Relaxed point defects in Li2SbIn3O8 (P4332)

Each is one defect in a periodic cell, named by the atoms that it adds and removes. Nearby atoms may have rearranged, and its site needn't be the most stable one. Unless it was free, the lattice is the bulk crystal's, which may come from another functional.

O in place of one Sb atom (In24Li16O65Sb7, charge -7), loosely relaxed in r2SCAN:
112
Lattice="8.9392 8.9392 0 8.9392 0 -8.9392 0 8.9392 -8.9392" pbc="T T T"
Li 8.958 8.957 -17.865
Li 13.705 13.712 -16.943
Li 15.686 15.624 -15.75
Li 11.287 11.297 -15.532
O 14.426 14.391 -15.371
O 8.044 7.862 -14.614
Sb 10.04 7.824 -14.549
O 10.01 9.816 -14.517
In 7.802 10.04 -14.482
O 12.401 12.404 -14.423
In 14.644 12.576 -14.208
In 12.642 14.657 -14.203
Li 8.984 4.523 -13.407
Li 13.71 9.833 -13.119
Li 9.883 13.697 -13.115
O 14.066 14.026 -12.757
O 9.995 7.841 -12.576
In 7.629 7.63 -12.382
O 7.929 9.911 -12.39
O 14.388 11.413 -12.409
O 11.45 14.415 -12.428
O 8.08 5.613 -12.255
O 5.611 8.05 -12.279
In 10.053 10.009 -12.269
O 10.208 12.068 -12.163
In 12.594 12.596 -12.179
O 12.163 9.957 -11.967
Li 10.986 6.693 -11.168
Li 6.717 10.988 -11.178
Li 11.07 15.677 -11.197
Li 15.621 11.069 -11.143
In 7.64 5.508 -10.243
In 5.502 7.63 -10.249
O 7.708 7.717 -10.174
In 10.042 3.403 -10.079
Sb 3.334 10.039 -10.061
In 10.114 12.313 -10.119
In 7.845 14.521 -10.064
In 14.523 7.817 -10.032
O 3.272 8.044 -10.021
O 5.309 9.99 -10.046
Sb 12.261 10.031 -10.038
O 14.28 9.961 -9.952
O 10.262 10.066 -10.017
O 12.271 12.035 -9.981
O 9.966 14.467 -9.951
O 9.92 5.495 -9.942
O 12.318 8.008 -9.947
O 7.933 12.316 -9.871
O 7.864 3.272 -9.838
O 5.617 5.621 -9.804
Li 8.888 8.889 -8.996
Li 4.521 4.473 -8.9
O 3.367 10.011 -8.07
O 5.493 7.931 -7.968
O 12.322 9.993 -8.007
O 9.817 3.359 -7.869
O 7.845 5.304 -7.885
O 14.468 7.931 -7.911
In 5.612 10.054 -7.874
O 5.913 12.166 -7.921
O 9.871 12.325 -7.885
O 7.927 14.282 -7.918
O 7.758 1.306 -7.788
O 5.797 3.285 -7.77
Sb 7.823 3.331 -7.843
In 10.02 5.602 -7.815
In 3.403 7.802 -7.843
In 12.313 7.758 -7.764
In 14.504 10.043 -7.789
O 7.863 10.263 -7.814
Sb 7.842 12.262 -7.845
In 10.091 14.508 -7.839
O 3.278 5.64 -7.714
O 12.078 5.716 -7.667
O 1.156 7.761 -7.634
O 10.072 7.858 -7.611
Li 6.698 6.703 -6.893
Li 11.124 11.119 -6.757
O 7.75 3.25 -5.853
O 5.718 10.203 -5.814
O 7.899 12.269 -5.842
O 5.641 1.23 -5.661
O 1.172 5.799 -5.659
O 9.95 5.91 -5.709
O 3.09 7.751 -5.691
In 5.602 3.367 -5.594
In 3.347 5.6 -5.579
Sb 10.037 7.836 -5.614
O 8.012 7.935 -5.56
O 12.043 7.894 -5.601
O 10 9.868 -5.556
In 7.762 10.11 -5.569
O 3.448 3.447 -5.496
O 5.538 5.568 -5.35
Li 4.472 0.048 -4.424
O 9.966 7.925 -3.594
O 5.564 3.596 -3.404
O 3.591 5.542 -3.379
In 7.819 7.847 -3.356
O 7.934 9.967 -3.414
In 10.044 10.091 -3.375
O 1.23 3.28 -3.301
In 3.366 3.349 -3.343
Sb 5.602 5.608 -3.338
O 7.597 5.657 -3.287
O 5.651 7.605 -3.285
O 3.286 1.171 -3.147
O 5.654 5.653 -1.342
O 1.311 1.156 -1.182
O 3.254 3.089 -1.194
O 7.75 7.749 -1.189

O in place of one Sb atom (In24Li16O65Sb7, charge -2, atomic moments summing to 0.9 μB), loosely relaxed in r2SCAN:
112
Lattice="8.9392 8.9392 0 8.9392 0 -8.9392 0 8.9392 -8.9392" pbc="T T T"
Li 8.961 8.966 -17.867
Li 13.392 13.389 -17.799
Li 15.74 15.752 -15.656
Li 11.227 11.226 -15.616
Sb 10.108 7.85 -14.536
O 8.11 7.879 -14.517
O 10.055 9.853 -14.499
In 7.821 10.038 -14.485
In 14.555 12.284 -14.352
O 12.426 12.407 -14.419
In 12.189 14.511 -14.421
O 14.458 14.821 -14.278
Li 13.412 9.019 -13.383
Li 9.014 13.416 -13.387
O 14.546 15.074 -12.852
O 5.666 7.564 -12.586
O 10.112 7.905 -12.54
O 7.939 9.914 -12.362
O 8.007 5.642 -12.276
In 7.928 7.727 -12.272
In 10.105 10.116 -12.311
O 14.527 12.22 -12.325
O 12.119 14.512 -12.344
O 10.191 12.223 -12.189
In 12.481 12.46 -12.148
O 12.265 10.13 -12.012
Li 11.101 6.673 -11.189
Li 6.725 11.092 -11.157
Li 15.594 11.155 -11.198
Li 11.129 15.625 -11.195
In 7.638 5.44 -10.218
O 7.684 7.708 -10.172
In 10.061 3.367 -10.078
In 5.547 7.63 -10.063
O 5.366 9.919 -10.063
Sb 3.368 10.02 -10.077
O 10.265 10.088 -10.087
In 10.056 12.314 -10.075
O 9.93 5.484 -9.993
O 5.59 5.602 -9.992
In 14.516 7.819 -10.038
O 3.359 8.025 -10.028
O 12.312 8.035 -9.982
O 14.284 9.982 -9.982
Sb 12.273 10.056 -10.031
O 12.226 12.053 -9.971
In 7.819 14.544 -10.036
O 9.944 14.46 -9.953
O 7.892 3.266 -9.819
O 7.845 12.338 -9.808
Li 8.889 8.912 -8.992
Li 4.517 4.49 -8.923
O 3.412 10.019 -8.076
O 12.333 9.988 -8.015
O 9.855 3.382 -7.853
O 7.857 5.307 -7.895
In 10.021 5.606 -7.884
O 5.508 7.92 -7.887
O 14.453 7.886 -7.891
O 9.815 12.355 -7.852
O 7.788 1.311 -7.753
Sb 7.848 3.326 -7.821
In 3.399 7.797 -7.829
In 12.299 7.781 -7.799
In 5.595 10.044 -7.826
In 14.531 10.032 -7.8
O 7.772 10.31 -7.79
Sb 7.808 12.313 -7.795
O 7.851 14.326 -7.847
In 10.076 14.535 -7.826
O 5.836 3.276 -7.748
O 3.271 5.659 -7.72
O 12.184 5.659 -7.674
O 5.811 12.287 -7.694
O 1.187 7.79 -7.605
O 10.063 7.795 -7.621
Li 6.704 6.677 -6.794
Li 11.157 11.155 -6.732
O 7.807 3.28 -5.799
O 7.812 12.266 -5.799
O 5.667 1.185 -5.651
O 10.006 5.838 -5.674
O 5.669 10.11 -5.699
In 5.599 3.334 -5.587
In 3.367 5.568 -5.594
O 1.203 5.837 -5.632
O 3.168 7.793 -5.642
Sb 10.005 7.831 -5.618
O 12.004 7.815 -5.641
O 8.006 7.882 -5.57
O 9.988 9.84 -5.555
In 7.779 10.07 -5.564
O 3.451 3.417 -5.513
O 5.549 5.536 -5.344
Li 13.316 8.948 -4.578
Li 0.043 4.483 -4.459
O 9.969 7.864 -3.606
In 3.357 3.32 -3.374
O 5.565 3.563 -3.393
O 3.582 5.514 -3.384
O 7.903 9.956 -3.427
In 10.037 10.052 -3.358
O 1.232 3.24 -3.285
Sb 5.584 5.572 -3.339
O 7.586 5.619 -3.287
O 5.62 7.578 -3.304
In 7.801 7.83 -3.346
O 3.322 1.132 -3.15
O 5.608 5.625 -1.33
O 1.361 1.144 -1.177
O 3.33 3.094 -1.167
O 7.724 7.745 -1.192

O in place of one Sb atom (In24Li16O65Sb7, charge -4, atomic moments summing to 0.9 μB), loosely relaxed in r2SCAN:
112
Lattice="8.9392 8.9392 0 8.9392 0 -8.9392 0 8.9392 -8.9392" pbc="T T T"
Li 13.787 13.804 -17.013
Li 11.244 11.247 -15.603
Li 15.652 15.587 -15.619
O 14.374 14.346 -15.099
O 8.075 7.847 -14.518
Sb 10.078 7.828 -14.527
O 10.026 9.826 -14.508
In 7.796 10.008 -14.477
O 12.362 12.376 -14.428
In 14.579 12.401 -14.382
In 12.403 14.586 -14.421
Li 8.945 4.504 -13.376
Li 13.411 9.087 -13.405
Li 9.124 13.427 -13.407
O 14.131 15.753 -12.898
O 10.1 7.89 -12.542
O 7.933 9.899 -12.363
O 12.089 14.496 -12.369
O 8.007 5.652 -12.267
In 7.876 7.686 -12.253
O 5.611 8.028 -12.28
In 10.084 10.089 -12.314
O 14.505 12.143 -12.35
O 10.162 12.19 -12.201
In 12.465 12.454 -12.232
O 12.251 10.093 -12.04
Li 11.076 6.658 -11.156
Li 15.579 11.151 -11.216
Li 11.169 15.619 -11.213
Li 6.719 11.062 -11.134
In 7.654 5.431 -10.25
In 10.068 3.355 -10.061
O 7.727 7.715 -10.125
Sb 3.35 9.999 -10.081
O 10.282 10.081 -10.096
Sb 12.282 10.05 -10.068
In 10.091 12.312 -10.104
In 7.852 14.522 -10.051
O 9.926 5.458 -9.965
In 5.59 7.639 -10.02
In 14.532 7.82 -10.047
O 3.356 8.002 -10.011
O 12.321 8.037 -10.011
O 5.345 9.923 -10.04
O 14.294 9.983 -9.999
O 12.25 12.047 -10.016
O 9.981 14.46 -9.962
O 5.629 5.612 -9.894
O 7.884 3.253 -9.81
O 7.909 12.306 -9.847
Li 8.899 8.888 -8.973
Li 4.528 4.481 -8.931
Li 0.023 8.947 -8.931
O 3.386 9.994 -8.075
O 12.33 10.009 -8.046
O 7.854 5.286 -7.852
O 14.435 7.898 -7.918
O 9.872 12.32 -7.878
O 7.903 14.262 -7.89
O 7.772 1.295 -7.753
Sb 7.844 3.313 -7.812
O 9.84 3.351 -7.845
In 10.009 5.595 -7.85
In 3.386 7.796 -7.818
In 12.261 7.809 -7.826
O 5.497 7.921 -7.843
In 14.519 10.024 -7.802
In 5.59 10.05 -7.826
O 7.82 10.24 -7.799
O 5.895 12.171 -7.828
Sb 7.859 12.237 -7.829
In 10.089 14.506 -7.826
O 5.825 3.265 -7.745
O 3.279 5.649 -7.706
O 12.097 5.733 -7.723
O 1.17 7.762 -7.599
O 10.028 7.814 -7.619
Li 6.716 6.675 -6.782
Li 11.142 11.135 -6.731
O 7.794 3.254 -5.792
O 7.879 12.223 -5.836
O 5.648 1.189 -5.661
O 10.047 5.851 -5.662
O 12.001 7.887 -5.668
O 5.666 10.146 -5.707
In 5.6 3.328 -5.578
In 3.367 5.576 -5.577
O 1.203 5.815 -5.632
O 3.147 7.787 -5.636
Sb 10.015 7.823 -5.618
O 8.003 7.866 -5.555
In 7.759 10.061 -5.564
O 3.449 3.42 -5.496
O 9.972 9.839 -5.545
O 5.55 5.529 -5.334
Li 13.305 8.969 -4.529
O 9.972 7.868 -3.599
In 3.346 3.311 -3.352
O 5.565 3.556 -3.385
O 3.592 5.511 -3.373
O 7.886 9.942 -3.419
In 10.018 10.058 -3.355
O 1.21 3.242 -3.283
Sb 5.595 5.561 -3.32
O 7.601 5.606 -3.298
O 5.629 7.57 -3.312
In 7.814 7.814 -3.349
O 3.287 1.118 -3.159
O 5.662 5.644 -1.323
O 1.33 1.102 -1.174
O 3.279 3.042 -1.205
O 7.745 7.733 -1.195

O in place of one Sb atom (In24Li16O65Sb7, charge -6, atomic moments summing to 0.9 μB), loosely relaxed in r2SCAN:
112
Lattice="8.9392 8.9392 0 8.9392 0 -8.9392 0 8.9392 -8.9392" pbc="T T T"
Li 8.957 8.959 -17.855
Li 13.703 13.721 -17.028
Li 15.684 15.641 -15.695
Li 11.245 11.247 -15.559
O 14.391 14.387 -15.313
O 8.04 7.864 -14.6
Sb 10.035 7.822 -14.545
O 10.011 9.818 -14.52
In 7.802 10.044 -14.474
O 12.376 12.38 -14.447
In 14.596 12.453 -14.349
In 12.46 14.601 -14.337
Li 8.972 4.524 -13.392
Li 4.488 8.978 -13.351
Li 13.768 9.811 -13.05
Li 9.841 13.747 -13.023
O 14.163 14.156 -13.048
O 10.004 7.85 -12.571
In 7.647 7.649 -12.36
O 7.941 9.923 -12.381
O 14.372 11.545 -12.421
O 11.563 14.38 -12.401
O 5.633 8.078 -12.254
In 10.06 10.013 -12.279
O 8.08 5.626 -12.245
O 10.208 12.082 -12.157
In 12.531 12.53 -12.213
O 12.181 10.003 -11.973
Li 10.992 6.692 -11.18
Li 6.703 10.986 -11.189
Li 11.12 15.663 -11.18
Li 15.617 11.119 -11.15
In 7.652 5.512 -10.234
In 5.506 7.637 -10.236
In 10.043 3.403 -10.073
O 7.708 7.71 -10.143
Sb 3.337 10.041 -10.051
In 10.103 12.3 -10.102
O 5.582 5.581 -9.965
In 14.525 7.822 -10.032
O 3.278 8.045 -10.015
O 12.318 8.024 -9.955
O 5.312 10.001 -10.021
Sb 12.265 10.046 -10.035
O 14.284 9.972 -9.966
O 10.267 10.068 -10.025
O 12.267 12.045 -9.991
In 7.839 14.524 -10.046
O 9.962 14.455 -9.954
O 9.928 5.498 -9.939
O 7.865 3.279 -9.835
O 7.912 12.312 -9.848
Li 8.885 8.881 -9.001
Li 4.526 4.484 -8.924
O 3.373 10.009 -8.055
O 5.491 7.9 -7.967
O 12.329 10.006 -8.009
O 9.815 3.373 -7.861
O 7.831 5.312 -7.886
O 14.457 7.918 -7.909
In 5.616 10.022 -7.867
O 9.868 12.323 -7.873
O 7.906 14.276 -7.899
O 7.76 1.309 -7.785
O 5.797 3.289 -7.777
Sb 7.82 3.331 -7.841
In 10.002 5.609 -7.825
In 3.391 7.8 -7.838
In 12.3 7.781 -7.779
In 14.514 10.04 -7.79
O 7.853 10.258 -7.809
O 5.898 12.162 -7.838
Sb 7.847 12.257 -7.833
In 10.088 14.508 -7.833
O 3.278 5.639 -7.716
O 12.08 5.72 -7.68
O 1.148 7.757 -7.631
O 10.064 7.849 -7.605
Li 6.697 6.703 -6.858
Li 11.152 11.146 -6.733
O 7.747 3.256 -5.853
O 5.726 10.166 -5.789
O 7.884 12.253 -5.833
O 5.642 1.228 -5.663
O 1.167 5.798 -5.654
O 10.038 5.897 -5.688
O 3.086 7.751 -5.689
In 5.597 3.367 -5.595
In 3.346 5.602 -5.574
Sb 10.051 7.845 -5.608
O 8.034 7.911 -5.556
O 12.048 7.885 -5.614
In 7.79 10.093 -5.575
O 3.445 3.448 -5.491
O 10.009 9.866 -5.544
O 5.543 5.57 -5.344
O 9.981 7.904 -3.589
O 5.567 3.596 -3.399
O 3.597 5.542 -3.372
O 7.919 9.965 -3.419
In 10.043 10.087 -3.356
O 1.226 3.274 -3.293
In 3.365 3.348 -3.337
Sb 5.606 5.605 -3.334
O 7.609 5.653 -3.276
O 5.66 7.609 -3.282
In 7.829 7.841 -3.343
O 3.287 1.169 -3.135
O 5.651 5.652 -1.33
O 1.313 1.156 -1.169
O 3.256 3.092 -1.18
O 7.751 7.749 -1.182

O in place of one In atom (In23Li16O65Sb8, charge +1, atomic moments summing to 1.7 μB), loosely relaxed in r2SCAN:
112
Lattice="8.9392 8.9392 0 8.9392 0 -8.9392 0 8.9392 -8.9392" pbc="T T T"
Li 15.677 15.65 -15.652
Li 11.163 11.152 -15.622
Sb 10.054 7.816 -14.514
O 8.053 7.894 -14.49
In 7.839 10.086 -14.506
In 14.508 12.282 -14.544
In 12.271 14.496 -14.51
O 10.035 9.846 -14.404
O 12.341 12.357 -14.329
O 14.478 14.486 -14.315
Li 13.374 8.942 -13.416
O 10.004 7.84 -12.51
O 7.932 10.033 -12.356
O 7.629 5.65 -12.259
O 5.643 7.609 -12.268
In 7.826 7.861 -12.279
O 14.572 12.531 -12.349
O 12.566 14.476 -12.311
Sb 14.581 14.545 -12.315
In 10.029 10.026 -12.154
In 12.424 12.297 -12.184
O 12.187 10.169 -12.026
O 10.136 12.55 -11.966
Li 11.408 15.845 -11.427
Li 11.166 6.708 -11.171
Li 6.668 11.159 -11.164
Li 15.669 11.182 -11.153
O 10.064 12.817 -10.58
O 5.65 5.635 -10.306
O 9.975 14.2 -10.322
In 10.055 3.357 -10.062
In 7.857 5.612 -10.061
O 7.741 7.754 -10.143
O 10.285 9.961 -10.066
Sb 3.348 10.058 -10.065
In 7.687 14.407 -10.077
O 9.991 5.502 -9.976
In 5.603 7.815 -10.041
In 14.543 7.83 -10.042
O 3.382 8.044 -10.039
O 12.347 8.042 -9.987
O 5.35 9.998 -10.021
O 14.272 10.009 -10.009
Sb 12.234 10.053 -9.98
O 12.409 12.042 -10.048
O 7.871 3.395 -9.829
O 7.713 12.273 -9.815
Li 4.5 4.46 -8.925
Li 0.01 8.917 -8.918
Li 8.961 8.962 -8.916
O 3.385 10.01 -8.056
O 12.352 9.997 -7.99
O 7.862 5.37 -7.868
O 5.476 7.881 -7.906
O 14.478 7.894 -7.901
O 7.923 14.256 -7.943
O 7.789 1.356 -7.776
O 5.821 3.318 -7.766
Sb 7.822 3.366 -7.827
O 9.829 3.401 -7.847
In 10.077 5.59 -7.842
O 3.23 5.651 -7.796
In 3.334 7.801 -7.846
In 12.334 7.783 -7.799
In 5.576 10.022 -7.808
In 14.538 10.042 -7.793
O 7.762 10.223 -7.762
O 5.843 12.241 -7.78
Sb 7.881 12.211 -7.831
In 10.073 14.4 -7.79
O 12.22 5.638 -7.708
O 9.828 12.308 -7.718
O 1.135 7.706 -7.605
O 10.113 7.768 -7.591
Li 6.691 6.715 -6.719
Li 11.149 11.151 -6.726
O 7.786 3.337 -5.812
O 7.767 12.225 -5.816
O 3.115 7.782 -5.655
O 5.635 10.14 -5.661
O 5.695 1.201 -5.649
In 5.561 3.337 -5.586
In 3.335 5.566 -5.624
O 1.159 5.81 -5.604
O 10.085 5.819 -5.62
Sb 10.056 7.832 -5.599
O 12.064 7.767 -5.609
O 3.423 3.433 -5.519
O 8.047 7.847 -5.534
O 9.999 9.827 -5.533
In 7.779 10.037 -5.547
O 5.518 5.563 -5.378
Li 8.7 4.722 -4.676
Li 4.477 0.014 -4.481
Li 0.006 4.467 -4.474
O 10.024 7.853 -3.586
In 3.317 3.353 -3.376
O 5.522 3.602 -3.404
O 3.539 5.553 -3.417
Sb 5.527 5.612 -3.376
O 7.892 9.944 -3.403
In 10.034 10.073 -3.352
O 1.182 3.268 -3.266
O 7.542 5.604 -3.314
O 5.631 7.61 -3.311
In 7.836 7.805 -3.323
O 3.308 1.16 -3.13
O 5.54 5.638 -1.364
O 1.341 1.141 -1.163
O 3.3 3.121 -1.159
O 7.772 7.616 -1.185
Li 4.444 4.446 -0.013

O in place of one In atom (In23Li16O65Sb8, charge -1), loosely relaxed in r2SCAN:
112
Lattice="8.9392 8.9392 0 8.9392 0 -8.9392 0 8.9392 -8.9392" pbc="T T T"
Li 15.681 15.623 -15.676
Li 11.166 11.16 -15.579
Sb 10.044 7.809 -14.538
O 8.046 7.895 -14.488
In 7.833 10.083 -14.501
In 14.474 12.255 -14.486
In 12.28 14.499 -14.505
O 10.026 9.844 -14.426
O 12.319 12.377 -14.284
O 14.482 14.501 -14.309
Li 13.365 8.962 -13.384
O 10.011 7.858 -12.53
O 7.935 10.044 -12.356
O 7.635 5.665 -12.255
O 5.668 7.635 -12.263
In 7.851 7.88 -12.26
O 14.552 12.563 -12.321
O 12.576 14.548 -12.31
Sb 14.579 14.564 -12.318
In 10.044 10.102 -12.162
In 12.353 12.374 -12.089
O 10.152 12.617 -12.125
O 12.207 10.185 -12.048
Li 11.296 15.732 -11.346
Li 11.183 6.768 -11.162
Li 6.683 11.182 -11.101
Li 15.6 11.166 -11.121
O 9.836 12.871 -10.715
O 5.658 5.662 -10.305
O 9.996 14.32 -10.327
In 10.051 3.363 -10.063
In 7.852 5.618 -10.06
O 7.745 7.762 -10.128
O 10.305 9.938 -10.096
Sb 3.336 10.051 -10.059
In 7.748 14.337 -10.118
O 9.987 5.508 -9.974
In 5.604 7.83 -10.037
In 14.554 7.813 -10.03
O 3.371 8.041 -10.035
O 12.364 8.053 -9.988
O 5.331 9.997 -10.012
O 14.314 9.968 -9.997
Sb 12.247 10.106 -9.996
O 12.465 12.041 -10.028
O 7.871 3.399 -9.822
O 7.519 12.279 -9.756
Li 13.412 13.349 -8.955
Li 8.983 9.024 -8.939
Li 4.505 13.36 -8.93
Li 8.938 17.798 -8.935
O 3.362 10.004 -8.052
O 12.355 9.994 -7.989
O 7.862 5.37 -7.867
O 5.47 7.893 -7.901
O 14.478 7.882 -7.877
O 7.912 14.286 -7.936
In 10.094 14.351 -7.9
O 7.791 1.356 -7.772
O 5.827 3.319 -7.763
Sb 7.823 3.363 -7.817
O 9.83 3.405 -7.848
O 3.253 5.644 -7.796
In 10.077 5.596 -7.835
In 3.329 7.788 -7.847
In 12.328 7.792 -7.82
In 5.556 10.046 -7.783
In 14.535 10.034 -7.808
Sb 7.824 12.238 -7.841
O 12.214 5.643 -7.709
O 7.729 10.226 -7.741
O 5.757 12.236 -7.685
O 9.772 12.3 -7.707
O 1.136 7.7 -7.628
O 10.101 7.774 -7.592
Li 11.11 11.176 -6.775
Li 6.681 6.72 -6.705
O 7.789 3.334 -5.807
O 7.727 12.222 -5.792
O 5.69 1.202 -5.655
O 3.107 7.777 -5.661
In 5.558 3.339 -5.59
In 3.312 5.555 -5.632
O 1.151 5.806 -5.639
O 10.088 5.827 -5.623
Sb 10.052 7.836 -5.597
O 12.059 7.776 -5.623
O 5.617 10.101 -5.627
O 3.415 3.422 -5.522
O 8.045 7.855 -5.533
O 9.996 9.829 -5.53
In 7.769 10.051 -5.546
O 5.499 5.56 -5.388
Li 8.812 4.633 -4.561
Li 4.479 0.003 -4.482
Li 8.915 13.394 -4.532
O 10.021 7.855 -3.587
In 3.316 3.353 -3.378
O 5.507 3.597 -3.419
O 3.529 5.551 -3.422
Sb 5.526 5.608 -3.379
O 7.536 5.597 -3.352
O 7.888 9.94 -3.398
In 10.024 10.068 -3.354
O 1.179 3.267 -3.267
O 5.627 7.603 -3.327
In 7.831 7.794 -3.319
O 3.299 1.161 -3.127
O 5.544 5.638 -1.382
O 1.33 1.143 -1.165
O 3.29 3.116 -1.157
O 7.77 7.594 -1.196

O in place of one In atom (In23Li16O65Sb8, charge -3), loosely relaxed in r2SCAN:
112
Lattice="8.9392 8.9392 0 8.9392 0 -8.9392 0 8.9392 -8.9392" pbc="T T T"
Li 15.712 15.574 -15.704
Li 11.119 11.197 -15.458
Sb 10.059 7.826 -14.507
O 8.049 7.879 -14.476
In 7.836 10.096 -14.452
In 14.464 12.257 -14.469
In 12.287 14.52 -14.502
O 10.009 9.82 -14.395
O 12.34 12.409 -14.311
O 14.481 14.497 -14.282
Li 4.488 8.929 -13.403
Li 13.344 8.968 -13.349
O 9.924 12.048 -12.806
O 10 7.825 -12.491
In 7.824 7.804 -12.282
O 7.84 9.934 -12.317
O 14.454 12.541 -12.293
Sb 14.527 14.52 -12.279
O 12.543 14.578 -12.308
O 7.602 5.603 -12.234
O 5.651 7.596 -12.24
In 9.976 10.055 -12.087
In 12.087 12.433 -12.095
O 12.194 10.188 -12.031
O 10.041 13.171 -11.733
Li 11.191 15.656 -11.194
Li 11.205 6.754 -11.146
Li 6.733 11.201 -11.1
Li 15.554 11.165 -11.133
O 5.643 5.648 -10.267
In 8.175 14.301 -10.273
O 7.756 7.726 -10.124
In 10.052 3.336 -10.041
O 9.981 5.485 -9.966
In 7.837 5.589 -10.05
In 14.589 7.735 -9.993
In 5.622 7.832 -10.026
O 12.393 8.024 -9.985
O 3.428 8.06 -10.006
O 10.329 9.888 -10.038
O 14.33 9.938 -9.986
Sb 3.367 10.048 -10.038
O 5.364 10.018 -10.003
Sb 12.277 10.097 -10.015
O 12.423 12.036 -10.035
O 10.085 14.939 -9.876
O 7.868 3.377 -9.815
O 7.711 12.283 -9.811
Li 4.594 13.38 -8.951
Li 9.073 17.544 -9.045
Li 8.984 9.024 -8.918
Li 13.363 13.347 -8.948
O 3.394 10.011 -8.034
O 12.375 9.994 -7.993
O 7.854 5.356 -7.865
O 5.503 7.909 -7.886
Sb 7.848 12.301 -7.865
O 7.88 14.294 -7.942
In 10.128 14.404 -7.902
O 5.806 3.303 -7.779
Sb 7.806 3.344 -7.806
O 9.819 3.399 -7.835
In 10.073 5.589 -7.829
In 3.351 7.78 -7.816
In 12.317 7.806 -7.827
O 14.47 7.858 -7.845
In 14.554 10.002 -7.801
In 5.584 10.06 -7.777
O 7.752 10.264 -7.755
O 7.784 1.35 -7.739
O 3.339 5.652 -7.693
O 12.211 5.657 -7.716
O 5.781 12.239 -7.713
O 10.09 7.779 -7.597
O 9.787 12.333 -7.631
O 1.186 7.774 -7.546
Li 11.116 11.197 -6.78
Li 6.674 6.714 -6.676
O 7.739 3.339 -5.817
O 7.711 12.247 -5.784
O 5.68 1.197 -5.647
In 5.54 3.34 -5.598
In 3.325 5.576 -5.57
O 1.165 5.819 -5.606
O 10.09 5.84 -5.644
O 3.132 7.792 -5.599
Sb 10.043 7.84 -5.598
O 12.054 7.794 -5.63
O 8.036 7.89 -5.559
O 5.638 10.107 -5.624
In 7.798 10.097 -5.568
O 3.407 3.421 -5.49
O 10.016 9.839 -5.535
O 5.505 5.547 -5.35
Li 8.896 4.581 -4.53
Li 8.916 13.39 -4.547
O 9.997 7.87 -3.6
In 3.334 3.344 -3.354
O 5.528 3.565 -3.412
O 3.555 5.527 -3.367
O 7.561 5.628 -3.413
O 7.895 9.982 -3.421
Sb 5.574 5.579 -3.331
O 5.601 7.585 -3.315
In 7.787 7.832 -3.342
In 10.039 10.055 -3.346
O 1.19 3.256 -3.249
O 3.319 1.156 -3.112
O 5.645 5.581 -1.366
O 7.748 7.632 -1.25
O 1.358 1.128 -1.16
O 3.299 3.114 -1.14

O in place of one In atom (In23Li16O65Sb8, charge -5), loosely relaxed in r2SCAN:
112
Lattice="8.9392 8.9392 0 8.9392 0 -8.9392 0 8.9392 -8.9392" pbc="T T T"
Li 15.715 15.673 -15.613
Li 10.866 11.339 -14.76
O 10.039 9.686 -14.555
In 14.498 12.256 -14.453
In 12.349 14.545 -14.525
Sb 10.055 7.774 -14.442
O 8.018 7.898 -14.394
In 8.027 10.189 -14.362
O 12.414 12.462 -14.337
O 14.527 14.531 -14.3
Li 4.589 8.921 -13.398
Li 13.238 9.006 -13.351
O 9.971 11.904 -13.168
O 10.005 7.578 -12.495
O 14.589 12.56 -12.329
O 12.562 14.54 -12.326
Sb 14.569 14.517 -12.284
O 7.638 5.648 -12.23
O 5.705 7.6 -12.215
In 7.946 7.938 -12.207
O 7.747 10.087 -12.203
O 12.383 10.224 -12.07
In 11.836 12.407 -12.146
In 9.274 11.296 -11.261
Li 11.199 6.765 -11.213
Li 6.41 11.192 -11.137
Li 15.47 11.18 -11.13
Li 11.227 15.569 -11.134
O 10.047 13.208 -10.952
O 5.676 5.634 -10.268
In 8.345 14.378 -10.32
In 7.883 5.582 -10.09
O 7.789 7.734 -10.069
Sb 3.376 9.998 -10.065
Sb 12.295 10.102 -10.135
O 12.478 12.035 -10.089
In 10.046 3.272 -10
O 10.015 5.437 -9.963
In 14.564 7.712 -10.018
In 5.649 7.8 -10.015
O 3.477 8.018 -10.044
O 12.37 8.021 -10.025
O 14.369 9.896 -9.973
O 5.373 9.997 -10.025
O 10.315 9.954 -10.034
O 7.687 12.179 -9.917
O 7.862 3.373 -9.824
O 10.034 15.479 -9.72
Li 9.279 17.167 -9.2
Li 13.394 13.319 -8.992
Li 9.033 8.951 -8.934
Li 4.563 13.395 -8.947
O 3.423 9.95 -8.092
O 12.396 9.991 -8.05
O 7.89 14.243 -8.081
In 10.161 14.4 -7.956
O 7.844 5.379 -7.892
In 12.307 7.833 -7.873
O 14.462 7.826 -7.856
O 5.498 7.886 -7.881
Sb 7.845 12.276 -7.92
O 5.776 3.312 -7.792
Sb 7.774 3.36 -7.811
O 9.782 3.421 -7.823
In 10.084 5.564 -7.833
In 3.313 7.765 -7.818
In 5.56 10.038 -7.786
In 14.593 9.975 -7.794
O 7.755 10.245 -7.805
O 5.804 12.226 -7.753
O 9.79 12.308 -7.763
O 7.775 1.4 -7.694
O 3.371 5.61 -7.74
O 12.223 5.679 -7.739
O 10.09 7.764 -7.614
O 1.192 7.685 -7.472
Li 11.14 11.18 -6.875
Li 6.655 6.676 -6.711
O 7.698 3.407 -5.823
O 7.747 12.245 -5.849
O 1.169 5.717 -5.663
O 12.066 7.806 -5.655
O 5.668 10.107 -5.655
O 5.765 1.176 -5.631
In 5.529 3.284 -5.606
In 3.327 5.541 -5.603
O 10.124 5.837 -5.649
O 3.162 7.708 -5.599
Sb 10.057 7.828 -5.615
O 8.044 7.875 -5.606
O 10.024 9.828 -5.561
In 7.816 10.092 -5.612
O 3.394 3.375 -5.507
O 5.509 5.493 -5.356
Li 8.926 4.507 -4.617
Li 8.924 13.446 -4.536
O 9.978 7.848 -3.628
O 7.896 9.963 -3.476
In 3.289 3.336 -3.368
O 5.492 3.529 -3.413
O 3.552 5.487 -3.388
O 7.571 5.586 -3.43
O 5.584 7.541 -3.354
In 7.741 7.821 -3.407
In 10.029 10.026 -3.353
Sb 5.57 5.543 -3.339
O 1.162 3.222 -3.228
O 3.324 1.138 -3.142
O 5.599 5.553 -1.381
O 7.692 7.624 -1.332
O 1.371 1.07 -1.188
O 3.297 3.071 -1.157
